Relaxed structures: amorphous Ag5Se70Te25

A learned potential made each cell by melting and quenching, and DFT then relaxed it at 0 K.

A cell of the glass, with its volume free (Ag4Se69Te25), relaxed in r2SCAN+rVV10:
98
Lattice="14.3996 0 0 0 14.3996 0 0 0 14.3996" pbc="T T T"
Se 12.475 1.088 0.004
Se 4.038 3.445 0.225
Te 6.192 10.527 0.282
Se 9.692 3.109 0.41
Te 7.093 3.592 0.544
Se 3.092 12.695 0.522
Te 0.596 12.341 0.651
Se 6.804 0.227 0.774
Se 7.384 6.153 0.831
Se 11.907 9.386 0.824
Se 0.54 9.979 1.677
Se 13.258 4.022 1.813
Se 3.993 6.261 1.788
Se 7.768 9.247 1.76
Se 3.471 1.88 1.943
Se 8.703 14.249 2.116
Te 1.605 5.808 2.416
Ag 3.997 11.044 2.446
Se 12.364 6.066 2.46
Ag 4.888 13.947 2.528
Se 12.061 12.932 2.804
Se 11.857 2.492 3.029
Se 3.965 8.394 2.996
Se 11.163 9.278 3.044
Se 6.976 6.019 3.199
Se 10.331 11.517 3.305
Se 8.717 1.636 3.62
Se 6.239 11.866 3.68
Se 0.269 0.61 3.998
Se 3.898 3.041 4
Te 6.378 8.458 3.962
Se 1.929 11.526 4.151
Se 1.83 4.07 4.411
Se 9.534 5.125 4.483
Te 2.672 13.911 4.454
Se 0.653 8.258 4.645
Te 13.364 6.15 4.87
Se 13.259 13.42 4.898
Se 6.875 1.402 5.09
Te 11.603 3.647 5.286
Se 8.96 9.812 5.769
Se 5.767 12.448 5.915
Se 5.083 6.115 6.101
Se 13.804 9.588 6.16
Se 7.516 13.934 6.404
Se 8.29 4.968 6.451
Se 4.593 9.608 6.568
Ag 2.671 11.776 6.578
Se 3.468 7.624 6.829
Ag 3.981 3.938 6.857
Se 10.844 0.657 6.969
Te 10.487 11.51 7.171
Se 4.108 1.397 7.258
Te 14.287 2.4 7.34
Se 7.768 8.572 7.368
Se 0.288 5.965 7.813
Se 9.095 6.706 7.835
Se 0.899 10.258 7.761
Se 0.217 14.33 7.83
Se 9.576 1.998 8.424
Se 11.589 9.635 8.445
Se 10.836 3.966 8.62
Te 1.814 4.079 8.732
Se 3.737 12.66 8.709
Te 12.24 13.737 8.783
Se 5.663 1.213 8.984
Se 5.615 5.095 9.264
Se 13.417 6.889 9.544
Se 4.213 10.68 9.734
Te 3.441 6.535 9.964
Se 9.111 13.518 10.15
Se 12.531 3.39 10.174
Te 0.823 8.627 10.432
Te 8.263 11.125 10.362
Se 13.733 11.816 10.499
Se 4.533 2.151 10.823
Te 10.426 9.419 10.786
Te 6.835 8.19 11.033
Se 1.33 12.861 11.211
Te 6.681 4.277 11.406
Se 8.314 6.325 11.873
Se 6.021 13.078 11.929
Se 11.759 4.633 12.032
Te 2.71 10.846 11.97
Se 0.943 2.194 12.303
Se 11.886 0.207 12.352
Te 8.202 0.004 12.534
Se 9.848 3.288 12.473
Se 0.74 4.544 12.533
Te 11.868 12.009 12.515
Te 4.09 0.192 12.553
Te 3.115 5.479 12.663
Se 13.947 8.056 12.69
Te 5.025 8.538 13.097
Se 9.413 11.869 13.8
Se 9.882 9.506 13.97
Se 0.469 1.244 14.386
Te 1.418 8.242 14.391

A cell of the glass, with its volume free (Ag6Se71Te25), relaxed in r2SCAN+rVV10:
102
Lattice="14.6501 0 0 0 14.6501 0 0 0 14.6501" pbc="T T T"
Se 13.665 0.932 0.026
Se 4.545 7.891 0.016
Te 9.696 8.517 0.096
Se 11.789 14.134 0.188
Se 4.806 1.535 0.383
Ag 1.065 14.086 0.443
Te 8.958 12.366 0.479
Se 1.995 3.034 0.736
Se 10.881 10.679 0.723
Se 1.189 7.217 0.908
Se 4.963 12.198 1.049
Te 12.25 2.996 1.536
Se 13.572 7.172 1.505
Se 3.603 4.507 1.58
Se 1.678 10.555 1.6
Se 9.134 4.849 1.743
Te 6.543 9.62 1.934
Se 9.583 1.294 1.976
Te 2.97 13.271 2.228
Se 8.595 8.234 2.48
Se 4.496 0.779 2.574
Se 1.246 2.033 2.741
Se 2.172 6.025 2.699
Ag 4.361 7.744 2.713
Se 11.217 5.111 2.806
Se 13.755 12.585 2.864
Te 8.547 13.665 3.011
Te 8.03 2.995 3.128
Se 14.13 3.425 3.286
Se 12.361 14.334 3.531
Se 2.748 9.782 3.637
Se 12.876 10.529 3.659
Te 6.3 11.812 3.711
Se 6.08 6.026 3.862
Se 1.187 8.483 4.825
Se 9.81 10.69 4.844
Se 7.254 0.487 5.113
Se 9.932 6.333 5.272
Te 6.633 8.252 5.353
Te 4.994 4.288 5.468
Se 3.833 14.457 5.591
Se 11.83 7.691 5.699
Te 0.738 0.093 5.822
Se 12.819 0.199 5.829
Te 14.137 10.164 5.87
Se 7.702 10.944 5.86
Se 9.451 3.283 6.077
Se 1.519 2.54 6.311
Se 3.125 5.741 6.322
Se 3.546 12.162 6.313
Se 9.087 0.915 6.453
Se 13.319 6.115 6.65
Se 8.365 7.157 6.875
Te 11.266 11.809 6.897
Ag 7.193 4.591 7.1
Te 4.873 1.194 7.43
Se 10.795 3.56 8.049
Se 3.549 9.481 8.137
Te 4.808 6.961 8.25
Se 2.603 2.124 8.335
Se 9.843 10.416 8.513
Ag 0.714 14.03 8.542
Se 1.354 8.816 8.603
Te 2.898 12.449 8.74
Se 13.387 1.052 8.905
Se 13.713 6.754 8.876
Se 6.448 12.119 9.055
Se 13.094 12.114 9.058
Se 14.331 3.036 9.648
Se 7.807 4.962 9.643
Se 8.706 12.133 9.719
Se 9.36 3.228 9.872
Se 3.236 5.658 9.943
Te 6.675 8.114 10.316
Se 12.111 5.903 10.408
Se 10.439 7.53 10.534
Te 5.91 2.966 10.649
Te 0.734 10.064 10.911
Te 5.348 10.472 10.855
Te 11.811 12.603 11.145
Se 0.566 14.398 11.132
Se 11.854 0.583 11.343
Se 4.242 1.059 11.533
Se 4.678 5.012 11.646
Te 1.229 2.496 11.678
Ag 8.979 10.34 11.906
Se 5.865 14.086 12.031
Se 11.209 9.157 12.068
Se 1.044 5.07 12.183
Se 2.277 8.482 12.246
Se 2.122 13.346 12.559
Se 9.893 4.189 12.752
Se 6.731 10.973 12.889
Ag 7.554 2.815 12.976
Se 8.423 5.929 12.994
Se 10.418 0.616 13.244
Se 0.662 11.673 13.433
Te 13.606 4.265 13.563
Se 12.611 6.506 14.091
Te 3.323 10.008 14.071
Te 6.982 0.455 14.16
Se 6.702 5.074 14.302

A cell of the glass, with its volume free (Ag6Se71Te25), relaxed in r2SCAN+rVV10:
102
Lattice="14.3957 0 0 0 14.3957 0 0 0 14.3957" pbc="T T T"
Te 5.462 8.692 0.048
Ag 10.56 4.819 0.344
Se 3.732 1.12 0.423
Se 14.016 7.168 0.448
Se 10.904 2.149 0.665
Te 1.602 3.573 0.841
Te 9.721 12.368 0.938
Se 3.146 8.135 1.181
Te 2.284 10.663 1.351
Te 4.123 4.883 1.52
Se 6.942 7.339 1.551
Te 12.642 11.004 1.661
Se 14.118 5.251 1.794
Se 10.312 8.711 1.814
Se 8.931 1.545 1.908
Te 5.932 11.712 1.89
Te 13.676 13.721 2.05
Se 7.566 3.468 2.103
Se 1.777 13.509 2.209
Se 10.77 4.979 3.041
Se 11.468 7.246 3.23
Se 4.444 2.072 3.388
Se 13.447 2.528 3.424
Se 6.999 13.471 3.482
Te 8.416 9.772 3.625
Se 8.447 4.711 3.904
Se 3.839 5.672 3.891
Se 4.335 10.753 3.896
Se 1.293 8.089 4.179
Se 0.4 10.215 4.409
Te 1.305 2.439 4.544
Se 10.835 12.052 4.528
Se 13.042 13.239 4.644
Ag 2.877 12.822 4.718
Te 5.124 0.153 4.863
Te 5.542 4.189 5.192
Ag 12.086 1.387 5.341
Se 9.39 0.76 5.359
Te 13.948 6.496 5.443
Se 9.426 8.107 5.417
Te 6.069 10.031 5.671
Se 1.379 0.335 5.844
Se 1.489 11.178 6.281
Se 9.93 13.016 6.419
Se 6.176 6.346 6.555
Se 12.618 8.374 6.571
Se 7.796 1.726 6.761
Te 2.886 8.572 7.185
Se 6.216 12.086 7.261
Se 0.819 4.444 7.439
Se 11.747 4.713 7.402
Se 8.275 8.757 7.408
Se 3.347 2.178 7.541
Se 12.049 2.468 7.769
Se 9.299 5.057 7.789
Se 4.227 6.435 7.949
Se 4.049 12.365 8.046
Te 13.179 13.452 8.047
Se 13.83 9.616 8.145
Se 9.71 10.291 8.49
Se 8.714 3.006 8.583
Se 1.401 2.505 8.864
Se 14.279 5.82 9.053
Te 4.989 3.24 9.307
Se 5.186 0.593 9.373
Se 0.99 13.633 9.368
Te 3.412 10.101 9.59
Se 10.702 8.465 9.747
Se 6.061 8.957 9.65
Se 10.007 0.049 9.828
Se 11.639 12.694 9.95
Se 1.013 11.378 10.111
Se 1.967 6.211 10.189
Se 8.189 12.828 10.158
Se 12.77 9.237 10.348
Te 13.118 2.259 10.53
Te 6.751 5.742 10.459
Se 6.627 14.277 11.138
Se 1.732 8.305 11.199
Se 11.387 3.974 11.299
Se 6.466 10.588 11.269
Se 12.389 6.128 11.445
Se 7.868 3.848 11.742
Ag 3.853 3.585 11.793
Se 4.922 6.113 12.036
Se 8.902 7.383 12.375
Se 3.806 12.379 12.513
Te 2.575 0.248 12.617
Te 10.165 1.141 12.716
Se 1.674 4.541 12.883
Te 8.25 9.737 13.066
Se 13.769 1.871 13.213
Se 11.113 13.102 13.191
Te 14.1 13.743 13.216
Se 1.917 11.081 13.257
Ag 2.086 7.066 13.5
Se 12.985 10.688 13.617
Ag 7.541 0.939 13.702
Se 5.39 2.39 13.669
Se 11.944 6.855 13.665
Te 7.937 5.591 14.065
Se 7.449 12.699 14.091

A cell of the glass, with its volume free (Ag4Se69Te25), relaxed in r2SCAN+rVV10:
98
Lattice="14.4738 0 0 0 14.4738 0 0 0 14.4738" pbc="T T T"
Se 5.164 0.597 0.044
Se 2.899 11.999 0.007
Se 10.417 12.539 0.125
Se 5.14 11.019 0.274
Se 12.276 11.078 0.399
Te 8.337 9.27 0.628
Te 0.073 2.035 0.731
Se 14.167 13.914 0.659
Se 3.9 2.339 0.97
Se 7.246 0.94 1.121
Se 1.244 5.095 1.111
Se 11.764 5.019 1.473
Se 8.799 11.699 1.586
Te 10.772 0.795 1.898
Se 13.9 8.465 2.142
Te 9.965 7.881 2.514
Ag 2.656 12.692 2.519
Se 5.938 6.898 2.729
Te 2.463 1.26 2.802
Te 13.751 6.153 2.917
Se 13.492 13.545 2.905
Te 7.899 5.364 3.089
Se 5.293 13.082 3.161
Se 10.906 2.636 3.709
Se 13.242 3.019 3.995
Se 0.629 12.127 3.97
Se 4.572 0.597 4.305
Se 9.195 9.39 4.336
Te 5.142 10.776 4.312
Ag 13.77 9.868 4.387
Se 10.059 12.976 4.429
Se 2.512 4.772 4.532
Te 6.664 3.35 4.55
Se 11.54 6.512 4.809
Se 5.471 7.679 5.003
Te 2.042 8.751 5.032
Se 1.169 6.447 5.666
Se 7.99 13.242 5.69
Se 11.685 13.974 5.751
Te 11.715 8.767 5.96
Se 7.161 11.123 6.099
Te 7.621 6.988 6.227
Se 1.165 1.695 6.312
Se 2.915 3.368 6.335
Se 13.643 2.881 6.368
Se 2.898 13.219 6.39
Se 10.532 4.069 6.643
Se 12.744 12.035 6.742
Se 6.668 4.699 6.832
Se 3.661 9.236 7.09
Se 13.923 8.498 7.446
Te 4.635 0.247 7.735
Se 9.35 2.495 7.821
Se 1.652 11.988 7.903
Se 10.319 6.134 8.017
Te 9.804 10.973 8.3
Se 14.038 13.087 8.389
Se 2.487 8.518 8.985
Se 2.908 6.193 9.123
Se 6.371 9.017 9.073
Se 10.711 13.954 9.067
Te 7.019 11.366 9.204
Te 0.447 5.278 9.422
Se 10.844 1.83 9.546
Se 6.652 2.61 9.629
Se 13.625 7.451 9.575
Se 10.304 8.968 9.644
Se 2.636 2.742 9.894
Se 4.534 13.48 9.917
Se 9.932 5.182 10.101
Te 7.373 5.282 10.366
Se 13.668 2.087 10.844
Se 2.241 13.527 10.76
Se 12.983 11.121 10.905
Te 4.79 2.587 11.303
Te 10.468 13.046 11.443
Te 4.378 5.597 11.825
Se 7.513 7.7 11.757
Se 7.272 11.46 11.831
Te 4.227 8.768 11.894
Se 8.048 13.719 12.043
Ag 9.351 9.715 12.124
Se 14.259 12.634 12.104
Te 1.172 2.604 12.243
Se 1.654 9.484 12.186
Ag 12.598 0.145 12.454
Se 9.206 2.176 12.682
Se 13.484 5.638 12.677
Se 2.256 0.239 12.764
Te 12.059 9.567 12.852
Se 0.895 6.526 13.77
Te 7.856 6.346 13.884
Te 11.529 2.153 14.026
Se 11.672 6.351 14.041
Se 5.343 5.61 14.199
Se 4.727 8.754 14.415
Se 1.59 10.039 14.44
Se 7.882 2.893 14.463

A cell of the glass, with its volume free (Ag6Se71Te25), relaxed in r2SCAN+rVV10:
102
Lattice="14.6878 0 0 0 14.6878 0 0 0 14.6878" pbc="T T T"
Te 0.198 3.432 0.327
Se 4.465 6.366 0.384
Se 11.597 2.919 1.051
Se 6.15 3.794 1.143
Te 10.089 4.919 1.661
Se 1.354 10.875 1.654
Se 13.773 14.081 1.75
Se 11.926 6.727 1.76
Te 0.485 8.388 1.777
Se 3.727 10.73 1.818
Se 7.884 2.374 2.144
Se 12.452 10.741 2.121
Se 3.628 1.681 2.164
Se 7.678 7.383 2.244
Se 11.779 12.991 2.331
Se 3.756 6.71 2.612
Se 9.437 9.014 2.559
Se 8.362 11.059 2.561
Se 10.95 1.413 2.814
Se 5.702 13.496 2.772
Te 13.783 5.632 3.155
Se 3.57 14.361 3.34
Se 2.617 4.857 3.465
Se 0.343 14.523 3.687
Se 4.229 3.198 3.917
Se 0.03 2.15 4.099
Se 7.501 5.9 4.07
Te 4.074 9.975 4.224
Se 7.256 1.87 4.365
Se 12.424 9.964 4.36
Se 7.248 14.189 4.383
Se 10.829 2.676 4.729
Se 1.254 8.304 4.912
Se 14.301 6.681 5.435
Te 14.567 10.8 5.415
Se 5.801 6.487 5.589
Te 8.561 10.72 5.568
Se 3.198 11.956 5.611
Se 10.335 6.795 5.741
Te 13.096 2.233 6.015
Se 13.222 13.202 5.987
Se 9.58 12.845 6.553
Se 9.781 4.748 6.989
Se 4.931 12.947 6.971
Se 2.547 4.811 7.181
Se 2.371 0.911 7.293
Te 11.925 7.835 7.341
Te 6.464 9.931 7.316
Se 6.924 7.401 7.446
Se 11.674 12.286 7.533
Ag 0.058 14.446 7.69
Se 7.054 0.432 7.943
Te 1.271 2.953 8.125
Se 11.641 4.242 8.247
Se 0.278 8.863 8.4
Se 1.467 12.129 8.541
Se 9.28 0.593 8.873
Te 5.675 2.452 8.913
Se 9.702 10.4 9.19
Se 1.979 7.434 9.291
Se 10.189 8.132 9.269
Te 3.982 12.748 9.485
Se 13.436 0.918 9.844
Te 3.875 4.877 9.836
Se 3.604 8.941 10.002
Ag 12.306 13.305 10.154
Se 13.803 9.529 10.273
Se 8.935 2.476 10.412
Se 11.044 4.93 10.48
Te 6.768 9.631 10.617
Te 0.179 11.977 10.693
Te 6.757 12.426 10.736
Te 7.659 5.97 10.769
Ag 9.445 13.472 10.769
Se 4.604 1.364 11
Te 0.929 0.46 11.118
Ag 2.255 2.982 11.119
Se 12.566 6.622 11.063
Te 10.904 11.27 11.323
Te 14.656 5.101 11.376
Se 5.31 5.928 11.77
Se 6.741 0.673 12.104
Se 10.276 1.912 12.219
Se 3.111 9.398 12.279
Se 13.596 3.293 12.788
Te 3.312 12.094 12.778
Te 5.9 9.192 13.237
Se 9.278 14.68 13.161
Te 8.952 5.819 13.272
Se 0.258 14.575 13.472
Se 12.905 11.359 13.567
Te 7.51 3.481 13.748
Se 2.576 6.053 13.69
Se 12.472 9.034 13.744
Ag 5.992 11.99 13.68
Se 3.378 0.07 13.791
Se 2.474 3.679 13.843
Ag 0.748 11.933 13.916
Se 14.578 8.067 13.974
Se 8.494 9.248 13.972
Se 5.734 14.61 14.165
Se 8.488 11.456 14.657
